Relaxed structures from a DFT study of P on N's site next to a vacancy of N in GaN (P63mc)

They can include metastable forms, forms that only their symmetry keeps from distorting, and reference structures, such as a clean host or a free molecule. Many lattices were held, and may come from another functional. Learned potentials proposed many of the starting structures, and made any amorphous part.

A supercell with the defect (78 Ga, 76 N and 1 P atoms, charge +1), relaxed in r2SCAN:
155
Lattice="11.1438 -2.7574 5.1846 -1.592 -8.2721 10.3692 6.3679 -5.5148 -10.3692" pbc="T T T"
N 7.962 -6.436 -8.41
Ga 6.359 -7.353 -7.793
N 9.566 -7.364 -5.839
N 6.356 -7.347 -5.848
N 12.734 -7.348 -5.803
N 4.749 -4.596 -5.846
Ga 6.377 -9.173 -5.185
Ga 7.96 -6.457 -5.249
Ga 4.777 -6.429 -5.187
Ga 11.14 -6.439 -5.203
N 7.959 -6.479 -3.314
N 6.331 -3.656 -3.308
N 6.37 -9.192 -3.235
N 9.556 -9.197 -3.228
N 12.734 -9.188 -3.234
N 15.911 -9.195 -3.243
N 4.781 -6.429 -3.232
N 11.132 -6.426 -3.21
N 3.18 -3.676 -3.232
Ga 7.949 -4.601 -2.859
Ga 4.778 -10.103 -2.592
Ga 7.958 -10.112 -2.595
Ga 11.149 -10.118 -2.596
Ga 14.326 -10.112 -2.596
Ga 6.371 -7.355 -2.601
Ga 9.53 -7.363 -2.6
Ga 12.737 -7.357 -2.599
Ga 15.906 -7.361 -2.61
Ga 4.78 -4.591 -2.597
N 6.362 -12.873 -0.636
N 4.757 -10.133 -0.642
N 7.956 -10.119 -0.64
N 11.169 -10.139 -0.643
N 14.331 -10.105 -0.642
N 3.186 -7.351 -0.638
N 6.339 -7.415 -0.645
N 9.581 -7.429 -0.642
N 12.726 -7.341 -0.641
N 4.74 -4.589 -0.639
P 8.08 -4.584 -0.65
N 3.179 -1.836 -0.636
Ga 4.766 -11.96 0.004
Ga 7.951 -11.953 0
Ga 11.162 -11.974 -0.003
Ga 14.332 -11.946 -0.002
Ga 9.574 -9.266 0.002
Ga 6.342 -9.236 -0.001
Ga 12.744 -9.21 0.003
Ga 4.781 -6.432 0.004
Ga 14.323 -6.426 0.006
Ga 3.153 -3.677 0.004
Ga 1.594 -0.919 0.012
Ga 7.951 -6.658 0.09
Ga 11.131 -6.547 0.054
Ga 6.227 -3.573 0.08
N 6.357 -9.199 1.948
N 9.554 -14.704 1.951
N 4.766 -11.952 1.954
N 11.153 -11.954 1.95
N 7.959 -11.947 1.955
N 14.331 -11.945 1.951
N 3.172 -9.19 1.95
N 9.563 -9.202 1.951
N 12.739 -9.191 1.952
N 7.957 -6.486 2.016
N 1.593 -6.431 1.953
N 4.776 -6.435 1.958
N 11.141 -6.431 1.966
N 3.179 -3.682 1.954
N 6.34 -3.661 2.012
N 9.617 -3.664 2
Ga 6.362 -12.868 2.579
Ga 9.558 -12.868 2.575
Ga 12.745 -12.873 2.585
Ga 4.764 -10.109 2.582
Ga 7.955 -10.102 2.575
Ga 11.152 -10.119 2.592
Ga 14.335 -10.109 2.594
Ga 3.18 -7.353 2.592
Ga 6.343 -7.372 2.624
Ga 9.554 -7.378 2.631
Ga 12.75 -7.361 2.601
Ga 1.589 -4.594 2.6
Ga 4.759 -4.604 2.619
Ga 7.97 -4.6 2.553
Ga 11.173 -4.599 2.647
Ga 3.19 -1.844 2.58
Ga 6.369 -1.821 2.616
N 6.361 -12.862 4.536
N 9.564 -12.871 4.533
N 12.739 -12.869 4.541
N 1.544 -10.102 4.549
N 4.756 -10.093 4.529
N 7.956 -10.085 4.522
N 11.145 -10.109 4.545
N 3.181 -7.352 4.544
N 12.72 -7.358 4.544
N 1.593 -4.593 4.55
N 7.96 -4.601 4.521
N 14.32 -15.628 4.558
N 6.357 -7.361 4.567
N 9.555 -7.357 4.565
N 4.772 -4.606 4.564
N 11.151 -4.606 4.577
Ga 4.742 -11.933 5.125
Ga 7.97 -11.923 5.095
Ga 12.734 -14.703 5.19
Ga 11.157 -11.944 5.155
Ga 14.326 -11.947 5.181
Ga 3.165 -9.183 5.188
Ga 6.357 -9.197 5.191
Ga 9.552 -9.193 5.191
Ga 12.739 -9.193 5.187
Ga 1.604 -6.429 5.191
Ga 4.771 -6.442 5.199
Ga 7.952 -6.433 5.18
Ga 11.141 -6.443 5.203
Ga 3.186 -3.683 5.189
Ga 6.372 -3.686 5.175
Ga 9.543 -3.685 5.177
N 7.985 -11.913 7.046
N 12.724 -14.7 7.14
N 11.15 -11.938 7.138
N 3.183 -9.189 7.136
N 6.371 -9.205 7.145
N 9.557 -9.185 7.137
N 1.595 -6.434 7.139
N 4.779 -6.442 7.147
N 7.955 -6.433 7.134
N 11.146 -6.437 7.143
Ga 9.543 -12.845 7.602
Ga 12.737 -12.869 7.781
Ga 1.603 -10.112 7.781
Ga 4.773 -10.115 7.774
Ga 7.97 -10.101 7.778
Ga 11.146 -10.09 7.779
Ga 3.185 -7.352 7.781
Ga 6.372 -7.362 7.78
Ga 0.005 -7.346 7.782
Ga 9.55 -7.343 7.772
N 4.749 -10.056 9.728
N 8.036 -10.069 9.731
N 11.153 -10.101 9.731
N 6.386 -7.374 9.733
N 3.178 -7.334 9.731
N 9.567 -7.316 9.722
Ga 8.339 -11.865 10.437
Ga 11.1 -11.937 10.378
Ga 3.165 -9.159 10.369
Ga 6.388 -9.218 10.374
Ga 9.591 -9.126 10.374
N 11.151 -11.951 12.331
N 6.377 -9.202 12.327
N 9.564 -9.181 12.324
Ga 7.976 -10.094 12.982
